Relaxed structures: Im-3m Na(110) on I4/mmm HfH2(101)

9 cells of Na(110) on 12 of HfH2(101), with [1-12] along [010]; the film is strained by +1.6% and +1.0% in the plane and −0.9% along its normal. The learned potential PET-MAD placed the film on the substrate, for up to three pairs of terminations. DFT then relaxed up to 6 Å on each side of the interface, with the rest of the substrate held and the rest of the film rigid, and the same atoms of each slab alone.

The interface (H96Hf48Na36), relaxed in r2SCAN+rVV10:
180
Lattice="-5.4853 -8.7769 0 9.3626 -5.8513 0 0 0 34.56" pbc="T T F"
H 0.186 -10.287 6.9
H 3.441 -10.287 6.9
H -4.496 -7.361 6.9
H -1.241 -7.361 6.9
H 2.014 -7.361 6.9
H 5.269 -7.361 6.9
H -2.667 -4.435 6.9
H 0.588 -4.435 6.9
H 3.842 -4.435 6.9
H 7.097 -4.435 6.9
H -0.839 -1.51 6.9
H 2.416 -1.51 6.9
Hf 3.267 -12.218 7.712
Hf -1.414 -9.292 7.712
Hf 1.84 -9.292 7.712
Hf 5.095 -9.292 7.712
Hf -2.841 -6.366 7.712
Hf 0.414 -6.366 7.712
Hf 3.669 -6.366 7.712
Hf 6.924 -6.366 7.712
Hf -1.012 -3.441 7.712
Hf 2.243 -3.441 7.712
Hf 5.497 -3.441 7.712
Hf 0.816 -0.515 7.712
H 1.621 -11.191 8.398
H 4.876 -11.191 8.398
H -3.06 -8.266 8.398
H 0.194 -8.266 8.398
H 3.449 -8.266 8.398
H 6.704 -8.266 8.398
H -1.232 -5.34 8.398
H 2.023 -5.34 8.398
H 5.278 -5.34 8.398
H 8.533 -5.34 8.398
H 0.596 -2.415 8.398
H 3.851 -2.415 8.398
H 3.036 -12.072 9.728
H -1.645 -9.146 9.728
H 1.609 -9.146 9.728
H 4.864 -9.146 9.728
H -3.072 -6.221 9.728
H 0.183 -6.221 9.728
H 3.438 -6.221 9.728
H 6.693 -6.221 9.728
H -1.244 -3.295 9.728
H 2.011 -3.295 9.728
H 5.266 -3.295 9.728
H 0.585 -0.369 9.728
Hf 1.407 -11.054 10.464
Hf 4.662 -11.054 10.464
Hf -3.275 -8.129 10.464
Hf -0.02 -8.129 10.464
Hf 3.235 -8.129 10.464
Hf 6.49 -8.129 10.464
Hf -1.446 -5.203 10.464
Hf 1.809 -5.203 10.464
Hf 5.063 -5.203 10.464
Hf 8.318 -5.203 10.464
Hf 0.382 -2.277 10.464
Hf 3.637 -2.277 10.464
H 4.465 -12.964 11.133
H -0.216 -10.038 11.133
H 3.039 -10.038 11.133
H 6.294 -10.038 11.133
H -1.643 -7.113 11.133
H 1.612 -7.113 11.133
H 4.867 -7.113 11.133
H 8.122 -7.113 11.133
H 0.186 -4.187 11.133
H 3.441 -4.187 11.133
H 6.696 -4.187 11.133
H 2.014 -1.261 11.133
H 1.177 -10.905 12.49
H 4.428 -10.912 12.491
H -3.508 -7.984 12.488
H -0.249 -7.978 12.49
H 3.003 -7.985 12.491
H 6.26 -7.981 12.487
H -1.677 -5.054 12.487
H 1.576 -5.06 12.492
H 4.834 -5.056 12.487
H 8.089 -5.054 12.493
H 0.15 -2.131 12.491
H 3.407 -2.132 12.486
Hf 0.963 -12.803 13.154
Hf 4.216 -12.812 13.166
Hf -0.463 -9.877 13.153
Hf 2.789 -9.883 13.162
Hf 6.043 -9.883 13.153
Hf -1.896 -6.952 13.152
Hf 1.366 -6.959 13.164
Hf 4.615 -6.955 13.155
Hf 7.875 -6.952 13.158
Hf -0.063 -4.031 13.156
Hf 3.191 -4.037 13.156
Hf 1.763 -1.107 13.159
H -0.658 -11.792 13.861
H 2.596 -11.795 13.89
H -2.087 -8.866 13.863
H 1.168 -8.868 13.893
H 4.424 -8.871 13.876
H -3.514 -5.943 13.881
H -0.258 -5.943 13.877
H 2.996 -5.946 13.891
H 6.252 -5.938 13.868
H -1.683 -3.015 13.87
H 1.569 -3.023 13.88
H 0.142 -0.093 13.897
H 0.814 -12.705 15.207
H 4.07 -12.721 15.215
H -0.605 -9.769 15.204
H 2.638 -9.793 15.219
H 5.911 -9.793 15.201
H -2.044 -6.871 15.198
H 1.214 -6.857 15.215
H 4.461 -6.876 15.206
H 7.726 -6.843 15.206
H 3.046 -3.951 15.203
H -0.214 -3.938 15.209
H 1.598 -1.026 15.208
Hf -0.826 -11.673 15.852
Hf 2.441 -11.7 15.904
Hf 5.698 -11.701 15.89
Hf -2.266 -8.786 15.857
Hf 4.28 -8.794 15.876
Hf 1.013 -8.745 15.907
Hf 7.522 -8.737 15.868
Hf 2.841 -5.856 15.914
Hf -0.436 -5.843 15.882
Hf 6.069 -5.838 15.864
Hf 9.344 -5.84 15.925
Hf 1.421 -2.938 15.888
H 0.844 -10.688 16.608
H 4.112 -10.719 16.636
H -3.828 -7.778 16.628
H -0.611 -7.78 16.611
H 2.702 -7.791 16.642
H 5.926 -7.77 16.609
H 1.234 -4.867 16.616
H 7.733 -4.859 16.634
H -2.009 -4.821 16.602
H 4.5 -4.824 16.603
H -0.162 -1.93 16.636
H 3.07 -1.929 16.613
Na -2.353 -4.094 18.94
Na 4.011 -4.034 18.924
Na 4.26 -12.251 18.957
Na 1.076 -10.376 18.962
Na -1.622 -7.852 18.954
Na 3.853 -7.762 18.991
Na 7.222 -5.903 18.981
Na 0.998 -5.572 18.957
Na 1.064 -1.612 18.974
Na -1.767 -10.36 21.763
Na 4.1 -10.034 21.824
Na 1.029 -8.017 21.797
Na 1.316 -12.395 21.851
Na -4.912 -8.425 21.9
Na 7.005 -7.797 21.895
Na -2.114 -6.082 21.918
Na 3.906 -5.803 21.939
Na 0.787 -3.8 21.897
Na 4.266 -12.144 24.726
Na 1.145 -10.193 24.726
Na -1.976 -8.243 24.726
Na 4.014 -7.918 24.726
Na 0.893 -5.968 24.726
Na 6.883 -5.642 24.726
Na -2.228 -4.017 24.726
Na 3.762 -3.692 24.726
Na 0.641 -1.742 24.726
Na 1.272 -12.302 27.656
Na -1.849 -10.352 27.656
Na 4.14 -10.027 27.656
Na -4.97 -8.402 27.656
Na 1.019 -8.076 27.656
Na 7.009 -7.751 27.656
Na -2.102 -6.126 27.656
Na 3.888 -5.801 27.656
Na 0.767 -3.85 27.656

The strained slab of Im-3m Na(110) alone (Na36), relaxed in r2SCAN+rVV10:
36
Lattice="-5.4853 -8.7769 0 9.3626 -5.8513 0 0 0 22.4" pbc="T T F"
Na 4.255 -12.142 6.824
Na 1.127 -10.19 6.824
Na -1.988 -8.238 6.828
Na 4.001 -7.914 6.833
Na 0.873 -5.965 6.836
Na 6.871 -5.64 6.836
Na -2.232 -4.018 6.828
Na 3.741 -3.69 6.839
Na 0.632 -1.74 6.836
Na 1.242 -12.294 9.715
Na -1.881 -10.347 9.712
Na 4.126 -10.03 9.712
Na -4.997 -8.398 9.714
Na 0.998 -8.083 9.713
Na 6.995 -7.759 9.713
Na -2.119 -6.128 9.715
Na 3.871 -5.806 9.718
Na 0.754 -3.856 9.716
Na 4.251 -12.139 12.645
Na 1.13 -10.188 12.645
Na -1.99 -8.238 12.645
Na 3.999 -7.913 12.645
Na 0.878 -5.963 12.645
Na 6.868 -5.638 12.645
Na -2.243 -4.012 12.645
Na 3.747 -3.687 12.645
Na 0.626 -1.737 12.645
Na 1.257 -12.297 15.575
Na -1.864 -10.347 15.575
Na 4.125 -10.022 15.575
Na -4.985 -8.397 15.575
Na 1.005 -8.072 15.575
Na 6.994 -7.746 15.575
Na -2.116 -6.121 15.575
Na 3.873 -5.796 15.575
Na 0.752 -3.846 15.575
